Relaxed point defects in HfTa5C6 (C2/m)

Each is one defect in a periodic cell, named by the atoms that it adds and removes. Nearby atoms may have rearranged, and its site needn't be the most stable one. Unless it was free, the lattice is the bulk crystal's, which may come from another functional.

Fe in place of one Hf atom (C36FeHf5Ta30, net moment 3.7 μB), relaxed in r2SCAN:
72
Lattice="3.6699 0 -10.3605 10.0776 -4.76 -5.1735 -20.1552 0 10.347" pbc="T T T"
C 11.923 -4.758 -14.241
Ta 10.061 -4.758 -12.927
C 8.27 -4.758 -11.651
Hf 6.422 -4.758 -10.357
Ta 3.673 -3.138 -10.359
C 4.568 -4.758 -9.063
C 10.063 -4.758 -9.051
C 4.591 -1.593 -9.051
C 1.856 -3.151 -9.05
C 7.34 -3.157 -9.038
Ta 2.769 -4.758 -7.754
Ta 0.022 -3.171 -7.774
Ta 5.524 -3.2 -7.75
Ta 2.775 -1.558 -7.806
Ta 8.283 -4.758 -7.727
C 0.941 -4.758 -6.483
C 6.441 -4.758 -6.47
C -1.837 -3.153 -6.499
C 3.667 -3.152 -6.496
C 0.919 -1.597 -6.497
Fe -6.405 -4.758 -5.186
Hf -0.91 -4.758 -5.194
Hf 4.587 -4.758 -5.164
Ta -3.698 -3.206 -5.178
Ta 1.838 -3.165 -5.179
Ta 7.375 -3.206 -5.18
Ta -6.404 -1.618 -5.186
Ta -0.92 -1.598 -5.171
Ta 4.597 -1.598 -5.187
C -2.764 -4.758 -3.888
C 2.736 -4.758 -3.876
C -5.486 -3.163 -3.878
C 0.01 -3.152 -3.862
C 5.514 -3.153 -3.86
C -8.222 -1.605 -3.876
C -2.737 -1.599 -3.865
C 2.758 -1.597 -3.861
Ta -4.606 -4.758 -2.631
Ta 0.908 -4.758 -2.605
Ta -7.303 -3.198 -2.633
Ta -1.848 -3.2 -2.608
Ta 3.655 -3.171 -2.584
Ta -10.056 -1.586 -2.6
Ta -4.553 -1.557 -2.577
Ta 0.902 -1.558 -2.552
C -6.386 -4.758 -1.307
C -0.892 -4.758 -1.295
C -9.159 -3.159 -1.323
C -3.663 -3.157 -1.32
C 1.821 -3.151 -1.308
C -11.915 -1.603 -1.325
C -6.411 -1.604 -1.322
C -0.914 -1.593 -1.307
Hf -8.239 -4.758 -0.006
Hf -2.745 -4.758 0
Ta -10.998 -3.158 0.002
Ta -5.481 -3.159 -0.014
Ta -13.776 -1.55 -0.005
Ta -8.239 -1.59 -0.005
Ta -2.703 -1.55 -0.006
C -4.593 -4.758 1.293
C -7.32 -3.159 1.312
C -10.068 -1.604 1.311
C -4.563 -1.603 1.314
Ta -6.384 -4.758 2.569
Ta -9.175 -3.198 2.622
Ta -11.925 -1.556 2.566
Ta -6.423 -1.585 2.589
C -8.246 -4.758 3.883
C -10.992 -3.163 3.867
C -13.741 -1.599 3.854
C -8.257 -1.605 3.865

Fe in place of one Ta atom (C36FeHf6Ta29, net moment 3.6 μB), relaxed in r2SCAN:
72
Lattice="3.6699 0 -10.3605 10.0776 -4.76 -5.1735 -20.1552 0 10.347" pbc="T T T"
Ta 10.112 -4.712 -12.943
Ta 9.13 -3.168 -10.324
C 4.566 -4.754 -9.057
C 10.068 -4.755 -9.055
C 1.809 -0.019 -9.066
C 1.85 -3.153 -9.045
C 7.334 -3.157 -9.033
C 4.59 -1.602 -9.039
Ta -0.002 -3.179 -7.773
Ta 5.514 -3.179 -7.765
Ta 2.756 -1.55 -7.769
C 0.946 -4.753 -6.481
C 6.435 -4.756 -6.472
C -1.822 -3.157 -6.505
C 3.662 -3.153 -6.493
C 0.922 -1.602 -6.499
C -1.805 -0.001 -6.478
Hf -6.414 -4.742 -5.158
Hf 4.6 -4.743 -5.159
Ta -3.618 -3.168 -5.214
Ta 1.851 -3.171 -5.157
Ta -0.891 -1.577 -5.186
Hf -3.665 -0.007 -5.18
Ta -6.412 -1.603 -5.145
C 0.014 -3.157 -3.869
C 5.515 -3.157 -3.854
C -5.459 -3.149 -3.887
C -8.229 -1.589 -3.878
C -2.736 -1.6 -3.871
C 2.764 -1.598 -3.868
Ta -4.6 -4.712 -2.596
Fe -7.322 -3.158 -2.595
Ta -1.825 -3.176 -2.609
Ta 3.667 -3.176 -2.568
Ta -10.031 -1.602 -2.604
Ta -4.612 -1.602 -2.587
Ta 0.921 -1.573 -2.589
Ta -7.322 -0.028 -2.596
Ta -1.83 -0.018 -2.583
C -3.673 -3.157 -1.324
C 1.828 -3.157 -1.309
C -9.184 -3.149 -1.304
C -11.907 -1.6 -1.32
C -6.414 -1.589 -1.313
C -0.922 -1.598 -1.31
Hf -8.229 -4.742 -0.033
Hf -2.758 -4.743 -0.019
Ta -5.524 -3.173 -0.042
Ta -0.009 -3.171 -0.02
Ta -13.752 -1.577 -0.005
Ta -8.231 -1.603 -0.047
Ta -2.775 -1.609 -0.029
Hf -10.979 -0.006 -0.012
C -4.594 -4.756 1.294
C -7.318 -3.155 1.308
C -10.062 -1.606 1.309
C -4.565 -1.603 1.31
C -12.839 -0.001 1.287
C -7.34 -0.002 1.293
Ta -9.157 -3.184 2.585
Ta -11.916 -1.569 2.597
Ta -6.398 -1.569 2.572
Ta -9.157 -0.006 2.585
C -8.226 -4.755 3.877
C -10.996 -3.155 3.861
C -13.749 -1.603 3.859
C -8.252 -1.606 3.86
C -16.453 -0.019 3.874
C -10.973 -0.002 3.876
Ta -12.789 -3.173 5.211
Ta -15.538 -1.609 5.198
Ta -16.483 -0.018 7.753

Fe in place of one C atom (C35FeHf6Ta30), relaxed in r2SCAN:
72
Lattice="3.6699 0 -10.3605 10.0776 -4.76 -5.1735 -20.1552 0 10.347" pbc="T T T"
Ta 9.162 -3.174 -10.36
Ta 6.426 -1.605 -10.375
C 1.841 -3.167 -9.058
C 4.603 -1.623 -9.074
C 1.798 0 -9.084
C 7.341 -3.161 -9.041
Ta -0.014 -3.184 -7.761
Ta 5.489 -3.156 -7.761
Ta 2.706 -1.632 -7.8
Ta 0.035 0 -7.753
C -1.835 -3.162 -6.494
C 3.657 -3.186 -6.496
C 0.886 -1.621 -6.49
C -1.813 0 -6.478
Ta -3.652 -3.156 -5.201
Ta 1.845 -3.152 -5.187
Ta 7.338 -3.175 -5.197
Ta -0.916 -1.586 -5.187
Hf -3.666 0 -5.177
Ta 4.591 -1.647 -5.119
Hf 1.783 0 -5.136
C 0.015 -3.159 -3.865
C 5.508 -3.165 -3.854
C -5.474 -3.137 -3.901
C -8.236 -1.593 -3.884
C -2.737 -1.599 -3.868
C -5.509 0 -3.884
C -0.014 0 -3.881
C 2.747 -1.618 -3.834
Ta -1.816 -3.179 -2.593
Ta 3.657 -3.184 -2.562
Ta -7.371 -3.128 -2.626
Ta -10.091 -1.576 -2.587
Ta -4.589 -1.604 -2.588
Ta 0.917 -1.59 -2.58
Ta -7.321 0 -2.594
Ta -1.831 0 -2.591
C 1.825 -3.164 -1.31
C -9.192 -3.139 -1.317
C -3.643 -3.135 -1.326
C -11.913 -1.598 -1.321
C -6.421 -1.574 -1.323
C -0.923 -1.596 -1.316
C -9.135 0 -1.304
C -3.649 0 -1.313
Ta 0.006 -3.169 -0.022
Ta -8.233 -1.608 -0.013
Ta -2.74 -1.585 -0.024
Hf -16.486 0 0.013
Hf -10.979 0 -0.013
Hf -5.497 0 -0.002
Ta -5.487 -3.113 0.055
C -7.33 -3.142 1.34
C -10.062 -1.601 1.308
C -4.57 -1.595 1.32
C -12.824 0 1.276
C -7.356 0 1.295
Ta -14.577 0 2.511
Ta -9.16 -3.17 2.594
Ta -11.894 -1.581 2.58
Ta -6.42 -1.576 2.612
Ta -9.151 0 2.586
C -13.721 -1.625 3.848
Fe -16.433 0 3.845
C -11.001 -3.164 3.857
C -8.253 -1.596 3.864
C -10.978 0 3.87
Hf -12.861 0 5.148
Ta -10.072 -1.591 5.151
C -14.665 0 6.496
Ta -16.492 0 7.74
C -18.305 0 9.051
